Relaxed point defects in GeSn3O8 (P2/m)

Each is one defect in a periodic cell, named by the atoms that it adds and removes. Nearby atoms may have rearranged, and its site needn't be the most stable one. Unless it was free, the lattice is the bulk crystal's, which may come from another functional.

O in place of one Sn atom (Ge8O65Sn23, charge -2), loosely relaxed in r2SCAN:
96
Lattice="0.0779 6.2581 -9.3222 -0.0779 6.2581 9.3222 9.358 6.2581 -0.0287" pbc="T T T"
Sn 4.707 9.351 -9.272
Sn 7.205 10.937 -6.993
O 3.451 9.601 -6.137
O 2.377 7.572 -6.045
O 8.116 12.509 -6.031
O 2.967 6.267 -5.844
O 5.677 7.792 -5.568
O 0.844 4.641 -5.533
O 0.935 7.662 -5.524
O 5.789 10.987 -5.521
Sn 4.732 9.411 -4.699
Ge 0.041 6.165 -4.646
Sn 4.732 6.284 -4.602
O 8.599 14.08 -3.889
O 8.553 10.924 -3.823
O 3.83 7.85 -3.685
O 3.843 10.979 -3.684
O 1.39 9.372 -3.369
O 1.359 6.237 -3.323
O 6.21 12.524 -3.286
O 6.216 9.369 -3.236
Sn 2.271 7.817 -2.352
Sn 2.28 10.947 -2.36
Sn 7.124 14.082 -2.378
Sn 2.267 4.685 -2.335
Sn 7.178 7.831 -2.293
Sn 7.111 10.958 -2.331
O 3.202 3.121 -1.465
O 3.231 6.264 -1.468
O 3.185 12.513 -1.451
O 3.191 9.384 -1.416
O 8.052 9.418 -1.354
O 8.059 12.528 -1.41
O 8.069 15.616 -1.419
O 5.647 14.101 -0.988
O 0.778 1.561 -0.942
O 0.823 4.729 -0.893
O 5.622 4.655 -0.926
O 0.839 7.809 -0.879
O 5.64 7.837 -0.911
O 0.817 10.894 -0.92
O 5.601 10.972 -0.928
Ge 9.348 15.623 -0.056
Ge 0.029 3.118 0.024
Sn 4.702 6.249 -0.022
Sn 4.678 9.409 0.01
Ge 0.021 12.518 -0.007
Ge 9.349 12.507 -0.036
Sn 4.662 12.56 -0.001
O 3.704 4.728 0.827
O 8.448 7.81 0.762
O 8.47 10.991 0.792
O 8.5 14.074 0.805
O 8.488 17.148 0.79
O 3.751 7.823 0.901
O 3.753 10.972 0.948
O 3.821 14.056 0.94
O 1.261 12.497 1.246
O 1.243 3.127 1.299
O 1.291 6.251 1.333
O 1.296 9.354 1.302
O 6.16 6.239 1.43
O 6.158 9.39 1.443
O 6.192 12.503 1.405
O 6.173 15.654 1.435
Sn 2.199 4.567 2.246
Sn 2.113 11.022 2.196
Sn 2.227 7.807 2.295
Sn 7.126 7.809 2.308
Sn 7.112 10.954 2.323
Sn 7.078 14.071 2.317
O 3.145 6.241 3.19
O 3.111 9.447 3.179
O 8.045 9.373 3.294
O 8.01 12.512 3.315
O 8.014 15.608 3.308
O 5.584 7.838 3.695
O 5.538 10.998 3.696
O 0.793 4.684 3.81
O 0.806 7.806 3.802
Sn 4.626 6.258 4.599
Sn 4.608 9.398 4.595
Ge -0.036 3.178 4.68
Ge -0.022 6.25 4.655
Ge -0.03 9.352 4.657
O 3.687 7.83 5.535
O 8.477 10.952 5.504
O 8.496 14.065 5.502
O 3.718 10.95 5.588
O 1.287 6.245 5.975
O 1.285 9.386 5.976
O 6.141 9.399 5.998
O 6.142 12.52 6.114
Sn 2.18 7.819 6.972
Sn 7.045 10.93 7.008
O 7.969 12.485 7.961

O in place of one Sn atom (Ge8O65Sn23, charge -4), loosely relaxed in r2SCAN:
96
Lattice="0.0779 6.2581 -9.3222 -0.0779 6.2581 9.3222 9.358 6.2581 -0.0287" pbc="T T T"
Sn 4.713 9.35 -9.313
O 1.302 6.257 -8.05
Sn 7.17 10.959 -6.996
O 3.304 9.492 -6.019
O 8.067 12.524 -6.036
O 3.074 6.802 -5.649
O 0.895 4.738 -5.522
O 5.769 7.841 -5.506
O 0.792 7.864 -5.467
O 5.729 10.978 -5.546
Ge 0.045 3.168 -4.675
Ge 0.074 6.359 -4.711
Ge 0.062 9.349 -4.693
Sn 4.691 9.401 -4.685
Sn 4.726 6.304 -4.637
O 8.563 10.972 -3.85
O 8.484 14.102 -3.782
O 3.821 10.992 -3.67
O 3.938 7.889 -3.531
O 1.346 3.145 -3.351
O 1.326 6.282 -3.304
O 1.34 9.41 -3.308
O 6.171 12.522 -3.271
O 6.203 6.271 -3.202
O 6.217 9.407 -3.233
Sn 2.24 4.716 -2.37
Sn 2.26 7.839 -2.376
Sn 7.169 7.839 -2.331
Sn 2.263 10.959 -2.337
Sn 7.13 10.983 -2.341
Sn 7.081 14.082 -2.332
O 3.188 3.158 -1.492
O 3.176 12.539 -1.459
O 3.191 6.262 -1.444
O 3.18 9.378 -1.441
O 8.048 9.42 -1.362
O 8.048 12.534 -1.379
O 8.022 15.638 -1.37
O 0.767 1.576 -0.941
O 0.802 4.741 -0.913
O 5.619 4.67 -0.927
O 0.832 7.824 -0.863
O 5.658 7.812 -0.919
O 0.803 10.903 -0.898
O 5.627 11.002 -0.916
O 5.631 14.062 -0.943
Sn 4.698 9.389 -0.064
Ge 0.002 0.017 0.011
Ge 0.014 3.134 0.015
Sn 4.672 6.242 -0.02
Ge 9.349 12.511 -0.029
Ge 9.333 15.637 -0.046
Sn 4.578 12.551 0.09
O 3.612 10.864 0.707
O 8.421 7.833 0.753
O 8.453 10.999 0.795
O 8.489 14.073 0.813
O 8.459 17.169 0.798
O 3.728 4.704 0.877
O 3.738 7.819 0.876
O 3.738 14.123 0.883
O 1.239 3.147 1.263
O 1.297 6.229 1.334
O 1.253 9.349 1.335
O 6.137 6.265 1.423
O 6.108 9.41 1.443
O 6.164 12.513 1.43
O 6.16 15.658 1.433
Sn 2.11 11.027 2.183
Sn 2.202 4.514 2.286
Sn 2.224 7.792 2.288
Sn 7.109 7.836 2.313
Sn 7.095 10.967 2.337
Sn 7.079 14.091 2.326
O 3.672 12.135 2.688
O 3.14 6.223 3.19
O 3.123 9.402 3.16
O 7.973 9.405 3.292
O 8.032 12.539 3.284
O 8.047 15.654 3.274
O 5.567 7.834 3.708
O 0.769 4.694 3.805
O 0.809 7.826 3.805
O 5.704 10.966 3.857
Ge -0.028 6.246 4.647
Sn 4.605 6.259 4.618
Sn 4.599 9.414 4.592
O 3.663 7.841 5.533
O 8.465 10.954 5.487
O 8.488 14.092 5.482
O 3.684 10.963 5.559
O 1.267 6.261 5.985
O 6.053 9.395 6.086
Sn 2.169 7.836 6.974
Sn 7.049 10.94 6.976
O 7.973 12.5 7.953

O in place of one Sn atom (Ge8O65Sn23, charge +1, atomic moments summing to 0.8 μB), loosely relaxed in r2SCAN:
96
Lattice="0.0779 6.2581 -9.3222 -0.0779 6.2581 9.3222 9.358 6.2581 -0.0287" pbc="T T T"
Sn 7.198 10.938 -7.01
O 2.242 7.457 -6.305
O 3 6.303 -5.958
O 8.154 12.511 -6.034
O 3.202 9.563 -5.878
O 5.636 7.812 -5.608
O 5.717 10.948 -5.579
O 0.857 4.637 -5.521
O 1.156 7.594 -5.545
Sn 4.78 6.278 -4.586
Sn 4.816 9.39 -4.615
Ge 9.367 12.354 -4.636
O 8.65 14.093 -3.949
O 3.788 10.947 -3.767
O 8.535 10.897 -3.809
O 3.793 7.832 -3.736
O 1.354 9.378 -3.382
O 1.359 3.133 -3.338
O 1.339 6.235 -3.319
O 6.216 12.505 -3.29
O 6.234 6.282 -3.196
O 6.242 9.369 -3.194
Sn 2.265 10.944 -2.36
Sn 7.132 14.079 -2.403
Sn 2.272 4.688 -2.336
Sn 2.264 7.818 -2.35
Sn 7.193 7.824 -2.255
Sn 7.131 10.96 -2.291
O 3.22 6.26 -1.452
O 3.207 9.387 -1.451
O 3.194 12.523 -1.453
O 8.063 12.539 -1.407
O 8.05 15.617 -1.421
O 8.069 9.412 -1.322
O 5.621 14.083 -0.975
O 0.81 1.566 -0.919
O 0.84 4.714 -0.872
O 5.615 4.7 -0.924
O 0.831 7.815 -0.889
O 5.639 7.829 -0.9
O 0.817 10.899 -0.911
O 5.607 10.961 -0.929
Ge 9.345 15.622 -0.061
Ge 0.054 3.11 0.011
Sn 4.678 6.268 0.013
Sn 4.68 9.395 0.007
Ge 0.033 12.519 -0.003
Sn 4.661 12.532 -0.027
Ge 9.357 12.521 -0.048
O 8.505 7.805 0.8
O 8.52 10.981 0.822
O 8.497 14.074 0.792
O 8.505 17.156 0.799
O 3.735 4.685 0.898
O 3.739 7.833 0.917
O 3.755 10.973 0.94
O 3.819 14.109 1.031
O 1.337 12.473 1.223
O 1.311 3.08 1.312
O 1.296 6.272 1.318
O 1.288 9.332 1.301
O 6.167 6.249 1.441
O 6.17 9.394 1.437
O 6.145 12.529 1.402
O 6.146 15.637 1.417
Sn 2.146 4.629 2.217
Sn 2.12 10.951 2.195
Sn 2.232 7.809 2.308
Sn 7.132 7.82 2.316
Sn 7.104 10.965 2.309
Sn 7.097 14.078 2.305
O 3.132 6.208 3.178
O 3.123 9.438 3.183
O 8.068 9.39 3.29
O 7.993 12.526 3.308
O 7.997 15.622 3.311
O 5.596 7.834 3.703
O 5.545 11.001 3.694
O 0.772 4.723 3.807
O 0.802 7.818 3.8
Sn 4.629 6.256 4.586
Sn 4.621 9.4 4.598
Ge -0.032 6.302 4.652
Ge -0.035 9.343 4.661
Ge 9.239 9.559 4.711
O 3.691 7.824 5.52
O 3.694 10.969 5.548
O 8.444 11.017 5.52
O 8.488 14.079 5.505
O 1.279 6.247 5.978
O 6.137 9.404 6.02
Sn 2.179 7.819 6.942
Sn 7.037 10.948 7.029
O 3.132 9.367 7.864
O 7.987 12.49 7.983
Sn 4.603 9.389 9.292

O in place of one Sn atom (Ge8O65Sn23, charge -1, atomic moments summing to 0.9 μB), loosely relaxed in r2SCAN:
96
Lattice="0.0779 6.2581 -9.3222 -0.0779 6.2581 9.3222 9.358 6.2581 -0.0287" pbc="T T T"
Sn 4.722 9.332 -9.286
Sn 7.206 10.936 -7.002
O 2.249 7.521 -6.305
O 3.306 9.498 -6.019
O 8.144 12.509 -6.033
O 2.982 6.34 -5.931
O 5.681 7.816 -5.565
O 5.729 10.968 -5.569
O 0.87 4.639 -5.523
O 1.09 7.644 -5.51
Sn 4.744 9.41 -4.664
Ge 0.044 6.132 -4.638
Sn 4.765 6.297 -4.604
O 8.648 14.098 -3.936
O 8.55 10.915 -3.824
O 3.795 7.839 -3.718
O 3.838 10.979 -3.694
O 1.371 9.388 -3.367
O 1.345 6.234 -3.313
O 6.236 12.516 -3.311
O 6.215 6.268 -3.191
O 6.213 9.372 -3.22
Sn 2.279 10.953 -2.354
Sn 7.14 14.079 -2.394
Sn 2.269 4.686 -2.337
Sn 2.263 7.818 -2.35
Sn 7.177 7.83 -2.276
Sn 7.117 10.959 -2.314
O 3.218 3.13 -1.475
O 3.227 6.26 -1.458
O 3.195 12.513 -1.453
O 3.201 9.381 -1.431
O 8.076 12.531 -1.426
O 8.073 15.614 -1.431
O 8.057 9.413 -1.343
O 5.661 14.092 -1.005
O 0.789 1.558 -0.924
O 0.831 4.722 -0.886
O 5.609 4.656 -0.911
O 0.84 7.809 -0.877
O 5.637 7.826 -0.9
O 0.818 10.891 -0.917
O 5.603 10.976 -0.921
Ge 9.348 15.621 -0.057
Ge 0.036 3.115 0.026
Sn 4.687 6.243 0.003
Sn 4.682 9.401 0.011
Ge 0.022 12.516 -0.004
Ge 9.354 12.503 -0.038
Sn 4.664 12.572 0
O 8.469 7.804 0.781
O 8.473 10.997 0.787
O 8.504 14.07 0.796
O 8.487 17.143 0.785
O 3.729 4.695 0.887
O 3.748 7.82 0.912
O 3.759 10.968 0.945
O 3.814 14.063 0.939
O 1.269 12.457 1.247
O 1.233 3.121 1.322
O 1.294 6.241 1.335
O 1.293 9.335 1.305
O 6.168 6.246 1.438
O 6.168 9.392 1.444
O 6.184 12.512 1.409
O 6.174 15.65 1.431
Sn 2.123 10.98 2.189
Sn 2.178 4.563 2.251
Sn 2.225 7.79 2.295
Sn 7.134 7.816 2.317
Sn 7.116 10.966 2.314
Sn 7.086 14.077 2.31
O 3.136 6.21 3.194
O 3.115 9.434 3.177
O 8.058 9.391 3.298
O 8.003 12.526 3.32
O 8.018 15.618 3.308
O 5.591 7.839 3.699
O 5.541 11.004 3.694
O 0.775 4.717 3.826
O 0.807 7.814 3.804
Sn 4.627 6.262 4.602
Sn 4.611 9.404 4.597
Ge -0.026 6.288 4.661
Ge -0.028 9.351 4.663
Ge 9.268 9.534 4.701
O 3.691 7.834 5.531
O 3.692 10.979 5.54
O 8.451 10.998 5.526
O 8.489 14.077 5.507
O 1.282 6.256 5.985
O 1.285 9.384 5.984
O 6.148 9.406 5.999
Sn 2.189 7.82 6.98
Sn 7.03 10.935 7.037
O 7.971 12.488 7.974

O in place of one Sn atom (Ge8O65Sn23, charge -3, atomic moments summing to 0.9 μB), loosely relaxed in r2SCAN:
96
Lattice="0.0779 6.2581 -9.3222 -0.0779 6.2581 9.3222 9.358 6.2581 -0.0287" pbc="T T T"
Ge 0.096 6.28 -9.305
Sn 4.7 9.351 -9.297
O 1.326 6.253 -8.05
Sn 7.171 10.955 -7.006
O 3.293 9.419 -6.012
O 8.057 12.52 -6.033
O 2.938 6.851 -5.625
O 5.717 10.978 -5.56
O 0.899 4.741 -5.545
O 5.718 7.828 -5.538
O 0.744 7.881 -5.5
Ge 0.046 3.165 -4.679
Ge 0.065 6.365 -4.72
Ge 0.047 9.357 -4.688
Sn 4.699 9.415 -4.676
Sn 4.805 6.316 -4.568
O 8.58 10.977 -3.854
O 8.487 14.097 -3.783
O 3.812 10.992 -3.682
O 3.945 7.869 -3.54
O 1.358 3.152 -3.363
O 1.359 6.296 -3.344
O 1.355 9.392 -3.319
O 6.167 12.514 -3.273
O 6.232 9.395 -3.246
Sn 2.234 4.723 -2.369
Sn 2.27 7.837 -2.352
Sn 2.249 10.955 -2.353
Sn 7.148 10.977 -2.355
Sn 7.08 14.084 -2.356
Sn 7.195 7.848 -2.299
O 3.198 3.164 -1.499
O 3.176 12.529 -1.471
O 3.201 6.259 -1.439
O 3.187 9.393 -1.424
O 8.066 9.428 -1.351
O 8.031 12.534 -1.375
O 8.023 15.622 -1.375
O 5.627 14.085 -0.972
O 0.777 1.574 -0.938
O 5.621 4.664 -0.922
O 0.797 4.751 -0.926
O 0.825 7.81 -0.873
O 5.653 7.816 -0.923
O 0.804 10.894 -0.898
O 5.628 10.981 -0.943
Ge 9.325 15.62 -0.058
Ge 0.03 3.133 0.026
Sn 4.682 6.237 -0.012
Sn 4.697 9.393 -0.041
Sn 4.631 12.541 0.002
Ge 9.354 12.503 -0.031
O 8.445 7.836 0.764
O 3.692 10.909 0.819
O 8.461 10.997 0.793
O 8.489 14.065 0.808
O 8.475 17.148 0.803
O 3.737 4.7 0.902
O 3.741 7.817 0.887
O 3.771 14.068 0.884
O 1.275 3.145 1.251
O 1.301 6.214 1.338
O 1.264 9.303 1.299
O 6.151 6.269 1.418
O 6.129 9.404 1.427
O 6.145 12.515 1.428
O 6.154 15.649 1.434
Sn 2.069 10.966 2.124
Sn 2.21 4.497 2.307
Sn 2.224 7.767 2.296
Sn 7.118 7.84 2.315
Sn 7.095 10.97 2.317
Sn 7.082 14.084 2.315
O 3.504 12.267 2.859
O 3.113 9.424 3.147
O 3.139 6.204 3.201
O 7.945 9.421 3.311
O 8.008 12.535 3.303
O 8.029 15.647 3.285
O 5.556 7.846 3.699
O 0.767 4.689 3.809
O 0.803 7.827 3.8
O 5.632 10.995 3.788
Sn 4.611 6.267 4.617
Sn 4.594 9.428 4.59
Ge -0.035 6.247 4.654
O 3.663 7.854 5.527
O 3.666 11.013 5.52
O 8.474 10.955 5.504
O 8.494 14.095 5.493
O 1.269 6.266 5.981
O 6.059 9.42 6.062
O 6.179 12.53 6.14
Sn 2.168 7.841 6.97
Sn 7.067 10.93 7.005
O 7.983 12.499 7.981

Ge in place of one O atom (Ge9O63Sn24, charge +2), loosely relaxed in r2SCAN:
96
Lattice="0.0779 6.2581 -9.3222 -0.0779 6.2581 9.3222 9.358 6.2581 -0.0287" pbc="T T T"
Sn 4.741 9.386 -9.311
Ge 0.234 6.259 -7.974
Sn 7.113 10.896 -6.985
Sn 2.341 7.86 -6.923
O 8.315 12.516 -6.281
O 3.265 6.258 -6.101
O 3.26 9.422 -6.073
O 5.661 7.819 -5.581
O 5.704 10.947 -5.552
O 0.88 4.681 -5.483
O 0.879 7.835 -5.482
Sn 4.723 6.258 -4.651
Sn 4.732 9.372 -4.657
Ge 9.381 9.377 -4.66
Sn 4.762 12.517 -4.69
Ge 0.057 6.258 -4.614
O 3.762 7.82 -3.761
O 3.79 10.977 -3.79
O 8.524 10.987 -3.848
O 8.523 14.045 -3.848
O 1.386 9.351 -3.371
O 1.351 6.258 -3.307
O 6.156 6.258 -3.226
O 6.173 9.423 -3.221
O 6.188 12.516 -3.219
Sn 2.361 10.875 -2.409
Sn 2.262 4.707 -2.34
Sn 2.262 7.808 -2.34
Sn 7.064 7.854 -2.336
Sn 7.128 10.966 -2.292
Sn 7.128 14.065 -2.292
O 3.27 3.174 -1.475
O 3.27 9.342 -1.475
O 3.207 6.257 -1.429
O 3.093 12.515 -1.393
O 7.983 9.397 -1.29
O 8.035 12.516 -1.321
O 7.983 15.635 -1.29
O 0.86 1.836 -1.029
O 0.859 10.68 -1.033
O 5.637 4.7 -0.876
O 5.636 7.816 -0.877
O 5.568 10.962 -0.927
O 5.568 14.07 -0.927
O 0.833 4.724 -0.846
O 0.833 7.794 -0.845
Ge 0.008 3.204 0.015
Ge 0.003 6.259 0.025
Sn 4.666 6.258 0.021
Ge 0.008 9.314 0.016
Sn 4.663 9.388 0.011
Sn 4.66 12.517 0.011
O 3.737 4.689 0.941
O 3.738 7.826 0.941
O 3.653 10.968 0.897
O 8.533 10.974 0.866
O 3.652 14.064 0.896
O 8.533 14.059 0.867
O 8.571 7.929 0.987
O 8.573 17.103 0.988
O 1.328 3.143 1.359
O 1.312 6.259 1.357
O 1.331 9.375 1.358
O 6.129 9.433 1.437
O 6.143 12.516 1.437
O 6.128 15.599 1.438
O 6.167 6.258 1.457
Sn 2.213 4.711 2.336
Sn 2.213 7.806 2.335
Sn 7.035 7.878 2.338
Sn 2.266 10.914 2.4
Sn 7.101 10.97 2.352
Sn 7.102 14.062 2.353
O 3.192 6.258 3.227
O 3.183 9.351 3.25
O 7.999 9.409 3.338
O 7.999 12.516 3.341
O 7.998 15.624 3.338
O 5.582 10.954 3.741
O 5.628 7.827 3.77
O 0.83 4.747 3.901
O 0.83 7.771 3.9
Sn 4.655 9.401 4.666
Ge 9.303 9.397 4.663
Ge 9.268 12.516 4.687
O 3.711 7.797 5.533
O 8.451 10.931 5.525
O 8.451 14.101 5.525
O 3.684 10.953 5.56
O 1.307 9.422 5.952
O 6.095 9.352 6.102
O 1.059 6.258 6.342
Sn 2.283 7.899 6.914
Sn 6.987 10.921 6.987
O 7.922 12.517 7.844
Ge 0.274 6.258 8.389

Ge in place of one O atom (Ge9O63Sn24, charge +4), loosely relaxed in r2SCAN:
96
Lattice="0.0779 6.2581 -9.3222 -0.0779 6.2581 9.3222 9.358 6.2581 -0.0287" pbc="T T T"
Sn 2.285 7.823 -7.083
Sn 7.183 10.902 -7.012
O 3.165 6.25 -6.156
O 3.165 9.395 -6.156
O 8.1 12.493 -6.053
O 5.358 7.822 -5.744
O 0.884 7.823 -5.56
O 5.645 10.887 -5.624
O 0.924 4.732 -5.546
Sn 4.535 6.234 -4.689
Ge 0.066 6.279 -4.703
Ge 0.066 9.366 -4.703
Sn 4.534 9.411 -4.69
O 8.601 14.08 -3.881
O 8.607 10.972 -3.847
O 3.731 7.822 -3.706
O 3.808 10.989 -3.733
O 6.322 9.237 -3.475
O 1.401 3.145 -3.321
O 1.356 6.256 -3.33
O 1.355 9.389 -3.33
O 6.196 12.525 -3.276
Sn 7.196 14.082 -2.453
Sn 2.308 4.699 -2.364
Sn 2.308 10.947 -2.365
Sn 7.12 10.936 -2.425
Sn 2.201 7.822 -2.317
Sn 7.158 7.821 -2.138
O 3.249 12.536 -1.483
O 3.143 6.27 -1.396
O 3.143 9.375 -1.396
O 8.031 9.437 -1.372
O 8.045 12.504 -1.372
O 8.045 15.658 -1.372
O 5.592 4.728 -1.023
O 5.562 7.822 -0.956
O 5.592 10.917 -1.023
O 0.807 1.565 -0.926
O 0.877 4.621 -0.902
O 0.877 11.025 -0.902
O 0.717 7.823 -0.785
O 5.892 14.08 -0.759
Ge 0.085 6.083 -0.124
Ge 0.085 9.563 -0.124
Sn 4.653 3.165 -0.035
Sn 4.671 6.259 0.006
Ge 9.354 6.295 -0.049
Sn 4.671 9.385 0.006
Ge 9.354 9.35 -0.049
Sn 4.65 12.481 -0.036
O 8.485 7.823 0.758
O 8.531 10.937 0.797
O 3.738 14.081 0.833
Ge 7.192 14.08 0.756
O 8.532 17.224 0.797
O 3.73 4.696 0.894
O 3.723 7.822 0.91
O 3.731 10.949 0.893
O 1.301 3.121 1.278
O 1.206 6.285 1.329
O 1.206 9.359 1.329
O 1.302 12.524 1.278
O 6.216 12.597 1.343
O 6.217 15.562 1.344
O 6.174 6.23 1.4
O 6.174 9.416 1.4
Sn 2.192 4.696 2.233
Sn 2.191 10.949 2.233
Sn 2.214 7.822 2.294
Sn 7.113 7.823 2.306
Sn 7.107 10.999 2.312
O 3.131 6.235 3.179
O 3.131 9.409 3.178
O 8.022 9.41 3.269
O 8.082 12.534 3.345
O 8.081 15.628 3.347
O 5.599 7.823 3.682
O 5.567 11.016 3.698
O 0.846 4.655 3.776
O 0.848 7.823 3.851
Sn 7.115 14.08 4.158
Ge 0.137 6.146 4.639
Sn 4.65 6.261 4.571
Sn 4.65 9.384 4.571
Ge 0.137 9.5 4.639
O 3.715 7.823 5.512
O 8.528 10.931 5.475
O 3.73 10.913 5.589
O 8.528 14.081 5.567
O 6.242 12.666 5.848
O 1.322 6.242 6.001
O 6.117 9.379 6.046
Sn 2.219 7.823 6.936
Sn 7.042 10.968 6.897
O 3.172 9.368 7.84
O 7.953 12.465 7.951

Ge in place of one O atom (Ge9O63Sn24, charge +6), loosely relaxed in r2SCAN:
96
Lattice="0.0779 6.2581 -9.3222 -0.0779 6.2581 9.3222 9.358 6.2581 -0.0287" pbc="T T T"
Sn 7.22 10.966 -7.07
Sn 2.272 7.823 -7.029
O 3.208 6.275 -6.112
O 3.211 9.371 -6.114
O 8.14 12.491 -6.04
O 5.677 10.862 -5.681
O 5.435 7.824 -5.631
O 0.888 7.822 -5.52
O 0.955 4.726 -5.447
Ge 0.088 6.262 -4.679
Ge 0.088 9.382 -4.678
Ge 0.146 3.213 -4.64
Sn 4.604 6.244 -4.638
Sn 4.606 9.404 -4.638
O 8.622 14.08 -3.855
O 3.786 11.012 -3.79
O 8.579 10.992 -3.781
O 3.741 7.824 -3.697
O 1.336 3.105 -3.291
O 1.329 6.284 -3.274
O 1.328 9.36 -3.272
O 6.172 9.375 -3.292
O 6.192 12.437 -3.242
Sn 7.085 14.081 -2.673
Sn 2.3 4.7 -2.429
Sn 2.299 10.946 -2.43
Sn 2.268 7.823 -2.291
Sn 7.08 7.824 -2.33
Sn 7.103 10.892 -2.336
O 3.21 3.134 -1.487
O 3.209 12.512 -1.49
O 3.166 6.227 -1.394
O 3.167 9.42 -1.393
O 8.061 9.366 -1.408
O 0.85 4.627 -0.974
O 0.851 11.02 -0.974
O 7.93 12.787 -0.987
O 5.649 14.08 -0.956
O 7.932 15.376 -0.986
O 0.868 1.565 -0.903
O 5.662 4.659 -0.864
O 5.599 7.825 -0.94
O 5.667 10.992 -0.856
O 0.811 7.823 -0.683
Ge 0.213 6.042 -0.088
Ge 0.214 9.606 -0.087
Ge 0.019 0.076 -0.033
Ge 0.019 3.054 -0.033
Sn 4.534 3.191 -0.009
Sn 4.688 6.277 0.007
Sn 4.688 9.372 0.009
Sn 4.53 12.458 -0.013
Ge 7.06 14.086 0.169
O 8.562 10.894 0.75
O 8.546 7.823 0.801
O 8.563 17.269 0.751
O 3.704 7.824 0.902
O 3.794 14.081 0.913
O 3.76 4.727 0.969
O 3.763 10.923 0.971
O 1.357 3.138 1.27
O 1.357 12.509 1.27
O 6.476 12.803 1.343
O 6.456 15.378 1.327
O 1.209 6.259 1.401
O 6.18 6.272 1.422
O 1.214 9.389 1.399
O 6.18 9.374 1.423
Sn 2.219 4.677 2.327
Sn 2.229 7.823 2.316
Sn 7.173 7.822 2.331
Sn 7.146 10.936 2.254
Sn 2.218 10.97 2.327
O 3.155 6.256 3.189
O 3.155 9.391 3.189
O 8.198 12.394 3.238
O 8.193 15.759 3.23
O 8.063 9.411 3.284
Sn 7.221 14.075 3.329
O 5.6 11.045 3.64
O 0.811 7.823 3.833
O 5.722 7.823 3.797
O 0.881 4.659 3.878
Sn 4.673 6.245 4.535
Sn 4.674 9.403 4.534
Ge 0.072 6.172 4.684
O 8.275 14.083 5.264
O 3.786 7.824 5.53
O 3.71 10.893 5.533
O 8.503 10.91 5.544
O 1.258 6.284 6.032
O 6.096 12.533 6.025
O 6.115 9.467 6.079
Sn 2.248 7.824 6.912
Sn 7.023 11.015 6.983
O 7.983 12.539 7.914

Ge in place of one O atom (Ge9O63Sn24, charge +3, atomic moments summing to 0.8 μB), loosely relaxed in r2SCAN:
96
Lattice="0.0779 6.2581 -9.3222 -0.0779 6.2581 9.3222 9.358 6.2581 -0.0287" pbc="T T T"
Sn 4.74 9.388 -9.316
Ge 0.163 6.259 -7.873
Sn 7.089 10.891 -6.992
Sn 2.373 7.884 -6.924
O 8.318 12.517 -6.29
O 3.248 6.258 -6.126
O 3.27 9.441 -6.072
O 5.653 7.816 -5.584
O 0.893 4.694 -5.505
O 0.892 7.823 -5.505
O 5.713 10.946 -5.544
Sn 4.716 6.258 -4.651
Sn 4.741 9.372 -4.655
Ge 9.378 9.372 -4.663
Sn 4.771 12.516 -4.69
Ge 0.067 6.259 -4.607
O 8.532 10.985 -3.861
O 8.532 14.047 -3.861
O 3.749 7.823 -3.775
O 3.796 10.977 -3.796
O 1.361 3.152 -3.342
O 1.349 6.258 -3.3
O 1.362 9.364 -3.343
O 6.153 6.258 -3.221
O 6.178 9.425 -3.218
O 6.202 12.516 -3.219
Sn 2.387 10.873 -2.41
Sn 2.259 4.708 -2.34
Sn 2.26 7.808 -2.34
Sn 7.053 7.852 -2.335
Sn 7.141 10.964 -2.293
Sn 7.141 14.068 -2.293
O 3.266 3.177 -1.475
O 3.266 9.339 -1.475
O 3.207 6.258 -1.436
O 3.116 12.516 -1.409
O 8.019 9.38 -1.306
O 8.052 12.516 -1.33
O 8.018 15.652 -1.306
O 0.904 1.768 -0.958
O 0.903 10.747 -0.96
O 5.637 4.702 -0.871
O 5.637 7.815 -0.871
O 5.58 10.956 -0.928
O 5.58 14.076 -0.928
O 0.842 4.711 -0.834
O 0.842 7.805 -0.834
Ge 0.003 3.207 0.028
Ge 0.004 6.258 0.025
Sn 4.653 6.258 0.02
Ge 0.003 9.309 0.028
Sn 4.662 9.387 0.006
Sn 4.673 12.516 0.003
O 3.726 4.685 0.936
O 3.726 7.831 0.936
O 3.649 10.97 0.883
O 8.524 10.969 0.86
O 3.649 14.062 0.883
O 8.524 14.063 0.861
O 8.546 7.878 0.955
O 8.547 17.155 0.954
O 1.308 3.134 1.379
O 1.3 6.258 1.363
O 1.308 9.383 1.378
O 6.124 9.439 1.431
O 6.141 12.516 1.435
O 6.124 15.594 1.432
O 6.146 6.259 1.467
Sn 2.209 4.719 2.337
Sn 2.208 7.797 2.337
Sn 7.011 7.885 2.331
Sn 2.296 10.889 2.399
Sn 7.096 10.971 2.351
Sn 7.096 14.061 2.351
O 3.195 6.258 3.229
O 3.193 9.332 3.25
O 8.01 9.403 3.317
O 7.996 12.516 3.33
O 8.011 15.629 3.316
O 5.575 10.958 3.738
O 5.635 7.828 3.779
O 0.83 4.75 3.912
O 0.83 7.767 3.912
Sn 4.662 9.401 4.669
Ge 9.3 9.402 4.66
Ge 9.25 12.516 4.679
O 3.717 7.796 5.527
O 8.442 10.941 5.527
O 3.67 10.951 5.547
O 8.441 14.091 5.526
O 6.1 9.349 6.105
O 1.043 6.258 6.373
Sn 2.308 7.901 6.913
Sn 6.975 10.922 6.987
O 7.913 12.516 7.886
Ge 0.28 6.257 8.282
